Relaxed structures: HfPdAs

In HfPdAs, every As atom was replaced by P, Sb or Bi. Each began in the structure of HfPdAs, and the atoms and the lattice relaxed within its symmetry.

HfPdAs (P-62m), relaxed in r2SCAN (VASP):
{"group": "P-62m", "cell": {"a": 6.694, "c": 3.928}, "sites": [["As", "1a", 0, 0, 0], ["As", "2d", "1/3", "2/3", 0.5], ["Hf", "3f", 0, 0.5974, 0], ["Pd", "3g", 0, 0.2662, 0.5]]}

HfPdAs (P-62m), relaxed in PBEsol (VASP):
{"group": "P-62m", "cell": {"a": 6.641, "c": 3.908}, "sites": [["As", "1a", 0, 0, 0], ["As", "2d", "1/3", "2/3", 0.5], ["Hf", "3f", 0, 0.595, 0], ["Pd", "3g", 0, 0.2632, 0.5]]}

HfPdAs (P-62m), relaxed in LAK (VASP):
{"group": "P-62m", "cell": {"a": 6.779, "c": 3.965}, "sites": [["As", "1a", 0, 0, 0], ["As", "2d", "1/3", "2/3", 0.5], ["Hf", "3f", 0, 0.5969, 0], ["Pd", "3g", 0, 0.2672, 0.5]]}

HfPdAs (P-62m), relaxed in TM (VASP):
{"group": "P-62m", "cell": {"a": 6.65, "c": 3.896}, "sites": [["As", "1a", 0, 0, 0], ["As", "2d", "1/3", "2/3", 0.5], ["Hf", "3f", 0, 0.5942, 0], ["Pd", "3g", 0, 0.2616, 0.5]]}

HfPdAs (P-62m), relaxed in AM05 (SIESTA):
{"group": "P-62m", "cell": {"a": 6.666, "c": 3.901}, "sites": [["As", "1a", 0, 0, 0], ["As", "2d", "1/3", "2/3", 0.5], ["Hf", "3f", 0, 0.5949, 0], ["Pd", "3g", 0, 0.262, 0.5]]}

HfPdP (P-62m), relaxed in PBEsol (VASP):
{"group": "P-62m", "cell": {"a": 6.44, "c": 3.84}, "sites": [["Hf", "3f", 0, 0.5974, 0], ["P", "1a", 0, 0, 0], ["P", "2d", "1/3", "2/3", 0.5], ["Pd", "3g", 0, 0.265, 0.5]]}

HfPdP (P-62m), relaxed in TM (VASP):
{"group": "P-62m", "cell": {"a": 6.458, "c": 3.826}, "sites": [["Hf", "3f", 0, 0.5966, 0], ["P", "1a", 0, 0, 0], ["P", "2d", "1/3", "2/3", 0.5], ["Pd", "3g", 0, 0.2634, 0.5]]}

HfPdP (P-62m), relaxed in AM05 (SIESTA):
{"group": "P-62m", "cell": {"a": 6.449, "c": 3.831}, "sites": [["Hf", "3f", 0, 0.5968, 0], ["P", "1a", 0, 0, 0], ["P", "2d", "1/3", "2/3", 0.5], ["Pd", "3g", 0, 0.2634, 0.5]]}

HfPdSb (P-62m), relaxed in PBEsol (VASP):
{"group": "P-62m", "cell": {"a": 6.916, "c": 4.129}, "sites": [["Hf", "3f", 0, 0.5847, 0], ["Pd", "3g", 0, 0.2562, 0.5], ["Sb", "1a", 0, 0, 0], ["Sb", "2d", "1/3", "2/3", 0.5]]}

HfPdSb (P-62m), relaxed in TM (VASP):
{"group": "P-62m", "cell": {"a": 6.909, "c": 4.13}, "sites": [["Hf", "3f", 0, 0.5831, 0], ["Pd", "3g", 0, 0.254, 0.5], ["Sb", "1a", 0, 0, 0], ["Sb", "2d", "1/3", "2/3", 0.5]]}

HfPdSb (P-62m), relaxed in AM05 (SIESTA):
{"group": "P-62m", "cell": {"a": 6.943, "c": 4.134}, "sites": [["Hf", "3f", 0, 0.5847, 0], ["Pd", "3g", 0, 0.2553, 0.5], ["Sb", "1a", 0, 0, 0], ["Sb", "2d", "1/3", "2/3", 0.5]]}

HfPdBi (P-62m), unstable to distortion according to a learned potential, relaxed in PBEsol (VASP):
{"group": "P-62m", "cell": {"a": 7.08, "c": 4.221}, "sites": [["Bi", "1a", 0, 0, 0], ["Bi", "2d", "1/3", "2/3", 0.5], ["Hf", "3f", 0, 0.583, 0], ["Pd", "3g", 0, 0.2562, 0.5]]}

HfPdBi (P-62m), unstable to distortion according to a learned potential, relaxed in LAK (VASP):
{"group": "P-62m", "cell": {"a": 7.305, "c": 4.296}, "sites": [["Bi", "1a", 0, 0, 0], ["Bi", "2d", "1/3", "2/3", 0.5], ["Hf", "3f", 0, 0.5859, 0], ["Pd", "3g", 0, 0.2613, 0.5]]}

HfPdBi (P-62m), unstable to distortion according to a learned potential, relaxed in TM (VASP):
{"group": "P-62m", "cell": {"a": 7.071, "c": 4.242}, "sites": [["Bi", "1a", 0, 0, 0], ["Bi", "2d", "1/3", "2/3", 0.5], ["Hf", "3f", 0, 0.5809, 0], ["Pd", "3g", 0, 0.2533, 0.5]]}

HfPdBi (P-62m), unstable to distortion according to a learned potential, relaxed in AM05 (SIESTA):
{"group": "P-62m", "cell": {"a": 7.105, "c": 4.242}, "sites": [["Bi", "1a", 0, 0, 0], ["Bi", "2d", "1/3", "2/3", 0.5], ["Hf", "3f", 0, 0.582, 0], ["Pd", "3g", 0, 0.2548, 0.5]]}

HfPdP (P-62m), held on the lattice of HfPdAs, relaxed in r2SCAN (VASP):
{"group": "P-62m", "cell": {"a": 6.694, "c": 3.928}, "sites": [["Hf", "3f", 0, 0.6053, 0], ["P", "1a", 0, 0, 0], ["P", "2d", "1/3", "2/3", 0.5], ["Pd", "3g", 0, 0.2772, 0.5]]}

HfPdP (P-62m), held on the lattice of HfPdAs, relaxed in PBEsol (VASP):
{"group": "P-62m", "cell": {"a": 6.641, "c": 3.908}, "sites": [["Hf", "3f", 0, 0.6018, 0], ["P", "1a", 0, 0, 0], ["P", "2d", "1/3", "2/3", 0.5], ["Pd", "3g", 0, 0.2718, 0.5]]}

HfPdP (P-62m), held on the lattice of HfPdAs, relaxed in TM (VASP):
{"group": "P-62m", "cell": {"a": 6.65, "c": 3.896}, "sites": [["Hf", "3f", 0, 0.6004, 0], ["P", "1a", 0, 0, 0], ["P", "2d", "1/3", "2/3", 0.5], ["Pd", "3g", 0, 0.2687, 0.5]]}

HfPdP (P-62m), held on the lattice of HfPdAs, relaxed in AM05 (SIESTA):
{"group": "P-62m", "cell": {"a": 6.666, "c": 3.901}, "sites": [["Hf", "3f", 0, 0.6014, 0], ["P", "1a", 0, 0, 0], ["P", "2d", "1/3", "2/3", 0.5], ["Pd", "3g", 0, 0.2698, 0.5]]}
